Relaxed surfaces of MgMoB4 (Pbam)

Miller indices refer to the conventional cell with roughly a = 5.9 Å, b = 11.4 Å, c = 3.4 Å. A slab's termination, or an adsorbate's site, needn't be the most stable one. Unless it was free, the lattice is the bulk crystal's, which may come from another functional.

A (211) slab with N added as an adsorbate (64 B, 16 Mg, 16 Mo and 1 N atoms), relaxed in r2SCAN with the first 48 atoms held:
97
Lattice="9.0298 0 0 2.4841 11.7165 0 0 0 22.4136" pbc="T T F"
B 0.301 0.131 6.248
B 3.909 5.801 6.186
Mo 6 6.355 6.341
B 8.195 5.915 6.418
B 7.837 7.529 6.354
B 3.634 10.428 6.38
B 7.127 11.531 6.443
Mo 2.584 0.376 6.502
Mg 7.17 1.21 6.549
B 4.433 1.496 6.462
B 3.307 8.816 6.507
Mg 10.511 7.049 6.554
B 9.041 3.132 6.772
B 4.122 7.447 6.849
Mg 6.079 9.333 6.83
Mg 2.608 3.299 6.917
B 4.859 4.495 6.935
Mo 10.55 10.006 6.908
B 0.767 1.679 7.008
B 5.344 2.706 7.118
Mo 7.078 4.091 7.104
B 8.688 8.77 7.088
B 8.342 10.614 7.112
B 9.234 4.78 7.171
Mo 3.544 5.826 8.281
B 5.422 7.233 8.304
Mo 0.198 0.011 8.441
B 2.072 1.258 8.414
B 1.322 5.232 8.44
B 5.856 5.532 8.418
B 4.849 11.157 8.428
B 9.906 8.397 8.515
B 9.366 11.328 8.457
B 6.587 2.611 8.698
Mg 4.605 0.748 8.786
Mg 8.123 6.614 8.754
Mo 4.671 3.692 9.103
B 1.622 6.909 9.082
Mg 3.577 8.844 9.063
B 7.325 1.138 9.24
Mg 9.146 2.926 9.183
Mo 8.058 9.606 9.161
B 10.35 9.982 9.201
B 6.835 4.371 9.302
B 2.344 4.11 9.368
B 6.101 8.395 9.367
B 5.814 10.186 9.409
B 2.771 2.37 9.522
B 2.863 6.789 10.415
B 8.528 0.752 10.474
B 2.273 10.679 10.483
B 7.834 4.772 10.615
B 3.293 5.012 10.588
Mg 2.059 0.301 10.678
Mg 5.536 6.236 10.723
B 7.334 8.005 10.682
B 6.812 10.865 10.714
Mo 9.085 11.253 10.719
B 4.015 2.214 10.834
Mo 10 5.419 10.809
Mg 6.548 2.525 11.139
Mg 10.075 8.413 11.146
B 8.092 6.53 11.235
B 4.733 0.715 11.428
B 9.209 1.863 11.521
B 8.829 3.59 11.492
B 4.313 3.861 11.493
B 3.545 7.982 11.512
B 7.75 9.532 11.469
B 3.308 9.887 11.543
Mo 2.054 3.2 11.625
Mo 5.427 9.198 11.55
B 5.974 0.345 12.823
B 1.368 1.171 12.793
B 5.44 4.285 12.808
Mo 7.609 5.023 12.789
B 9.401 6.414 12.82
B 8.796 10.206 12.819
B 4.168 11.078 12.781
B 4.947 7.407 12.869
B 9.832 4.674 13.045
Mg 3.033 5.908 12.975
Mo 6.654 10.826 13.027
Mg 10.846 11.49 13.043
B 5.569 5.903 13.115
Mg 4.406 2.135 13.414
Mg 7.659 7.942 13.38
Mo 3.135 8.832 13.437
B 6.87 1.565 13.527
Mo 8.743 2.686 13.488
B 6.592 3.192 13.499
B 10.327 7.652 13.491
B 10.016 9.279 13.486
B 2.084 2.403 13.791
N 1.676 3.773 13.799
B 5.447 8.751 13.783
B 4.798 10.179 13.991

A (211) slab with N added as an adsorbate (64 B, 16 Mg, 16 Mo and 1 N atoms), relaxed in r2SCAN with the first 48 atoms held:
97
Lattice="9.0298 0 0 2.4841 11.7165 0 0 0 22.4136" pbc="T T F"
B 0.301 0.131 6.248
B 3.909 5.801 6.186
Mo 6 6.355 6.341
B 8.195 5.915 6.418
B 7.837 7.529 6.354
B 3.634 10.428 6.38
B 7.127 11.531 6.443
Mo 2.584 0.376 6.502
Mg 7.17 1.21 6.549
B 4.433 1.496 6.462
B 3.307 8.816 6.507
Mg 10.511 7.049 6.554
B 9.041 3.132 6.772
B 4.122 7.447 6.849
Mg 6.079 9.333 6.83
Mg 2.608 3.299 6.917
B 4.859 4.495 6.935
Mo 10.55 10.006 6.908
B 0.767 1.679 7.008
B 5.344 2.706 7.118
Mo 7.078 4.091 7.104
B 8.688 8.77 7.088
B 8.342 10.614 7.112
B 9.234 4.78 7.171
Mo 3.544 5.826 8.281
B 5.422 7.233 8.304
Mo 0.198 0.011 8.441
B 2.072 1.258 8.414
B 1.322 5.232 8.44
B 5.856 5.532 8.418
B 4.849 11.157 8.428
B 9.906 8.397 8.515
B 9.366 11.328 8.457
B 6.587 2.611 8.698
Mg 4.605 0.748 8.786
Mg 8.123 6.614 8.754
Mo 4.671 3.692 9.103
B 1.622 6.909 9.082
Mg 3.577 8.844 9.063
B 7.325 1.138 9.24
Mg 9.146 2.926 9.183
Mo 8.058 9.606 9.161
B 10.35 9.982 9.201
B 6.835 4.371 9.302
B 2.344 4.11 9.368
B 6.101 8.395 9.367
B 5.814 10.186 9.409
B 2.771 2.37 9.522
B 2.874 6.772 10.397
B 8.525 0.77 10.469
B 2.306 10.687 10.524
B 7.839 4.793 10.608
B 3.284 5.01 10.568
Mg 5.52 6.218 10.734
B 7.335 8.008 10.658
B 6.807 10.874 10.712
Mo 9.103 11.25 10.732
Mg 2.044 0.231 10.767
Mo 9.997 5.452 10.793
B 4.005 2.224 10.853
Mg 6.562 2.544 11.136
Mg 10.068 8.403 11.134
B 8.103 6.566 11.194
B 4.776 0.743 11.395
B 9.163 1.947 11.486
B 8.84 3.64 11.516
B 4.322 3.911 11.499
B 3.538 7.911 11.508
Mo 5.459 9.125 11.486
B 7.762 9.538 11.47
B 3.312 9.78 11.565
Mo 2.087 3.264 11.759
B 1.102 1.414 12.681
B 5.488 4.382 12.715
B 9.309 6.485 12.699
B 6.034 0.379 12.781
Mo 7.614 5.107 12.795
B 9.781 4.699 12.908
B 8.761 10.24 12.852
Mg 3.013 5.872 12.962
B 4.91 7.483 12.962
Mo 6.612 10.877 13.002
B 4.382 10.389 13.121
Mg 10.923 11.459 13.089
B 5.651 6.023 13.159
Mg 4.581 2.198 13.4
Mg 7.508 7.998 13.417
Mo 3.035 8.718 13.437
B 2.059 0.268 13.455
B 6.899 1.638 13.539
Mo 8.713 2.817 13.545
B 6.601 3.278 13.516
B 10.212 7.642 13.459
B 9.982 9.294 13.499
B 2.364 1.962 13.56
B 5.334 9.063 13.68
N 3.147 0.928 14.19

A (211) slab (64 B, 16 Mg and 16 Mo atoms), relaxed in r2SCAN with the first 48 atoms held:
96
Lattice="9.0298 0 0 2.4841 11.7165 0 0 0 22.4136" pbc="T T F"
B 0.301 0.131 6.248
B 3.909 5.801 6.186
Mo 6 6.355 6.341
B 8.195 5.915 6.418
B 7.837 7.529 6.354
B 3.634 10.428 6.38
B 7.127 11.531 6.443
Mo 2.584 0.376 6.502
Mg 7.17 1.21 6.549
B 4.433 1.496 6.462
B 3.307 8.816 6.507
Mg 10.511 7.049 6.554
B 9.041 3.132 6.772
B 4.122 7.447 6.849
Mg 6.079 9.333 6.83
Mg 2.608 3.299 6.917
B 4.859 4.495 6.935
Mo 10.55 10.006 6.908
B 0.767 1.679 7.008
B 5.344 2.706 7.118
Mo 7.078 4.091 7.104
B 8.688 8.77 7.088
B 8.342 10.614 7.112
B 9.234 4.78 7.171
Mo 3.544 5.826 8.281
B 5.422 7.233 8.304
Mo 0.198 0.011 8.441
B 2.072 1.258 8.414
B 1.322 5.232 8.44
B 5.856 5.532 8.418
B 4.849 11.157 8.428
B 9.906 8.397 8.515
B 9.366 11.328 8.457
B 6.587 2.611 8.698
Mg 4.605 0.748 8.786
Mg 8.123 6.614 8.754
Mo 4.671 3.692 9.103
B 1.622 6.909 9.082
Mg 3.577 8.844 9.063
B 7.325 1.138 9.24
Mg 9.146 2.926 9.183
Mo 8.058 9.606 9.161
B 10.35 9.982 9.201
B 6.835 4.371 9.302
B 2.344 4.11 9.368
B 6.101 8.395 9.367
B 5.814 10.186 9.409
B 2.771 2.37 9.522
B 2.86 6.772 10.392
B 8.567 0.741 10.548
B 3.288 5.028 10.548
B 2.313 10.666 10.511
B 7.83 4.763 10.615
Mg 5.515 6.207 10.716
B 7.353 7.993 10.66
B 6.801 10.865 10.704
Mo 9.093 11.246 10.75
Mg 2.051 0.291 10.847
B 4.013 2.229 10.835
Mo 9.993 5.436 10.798
Mg 10.073 8.397 11.128
Mg 6.556 2.505 11.15
B 8.084 6.524 11.216
B 4.754 0.737 11.398
B 8.811 3.603 11.497
B 4.311 3.918 11.478
B 3.55 7.888 11.504
Mo 5.453 9.095 11.475
B 7.785 9.519 11.454
B 3.313 9.751 11.528
B 9.229 1.915 11.608
Mo 2.089 3.307 11.642
B 5.469 4.353 12.688
B 9.333 6.437 12.749
B 5.972 0.368 12.818
Mo 7.577 5.054 12.817
B 8.794 10.243 12.818
B 4.849 7.455 12.927
B 9.8 4.646 12.972
Mg 2.983 5.856 12.984
Mo 6.59 10.845 12.985
B 1.54 1.727 13.137
B 5.676 6.047 13.125
Mg 11.042 11.533 13.071
B 4.415 10.444 13.235
B 2.332 0.336 13.384
Mg 4.156 2.071 13.362
Mg 7.506 7.959 13.381
Mo 3.036 8.74 13.419
B 6.476 3.224 13.479
B 10.209 7.647 13.454
B 10.014 9.326 13.478
B 6.83 1.609 13.553
Mo 8.665 2.788 13.584
B 1.726 3.378 13.737
B 5.308 9.043 13.655
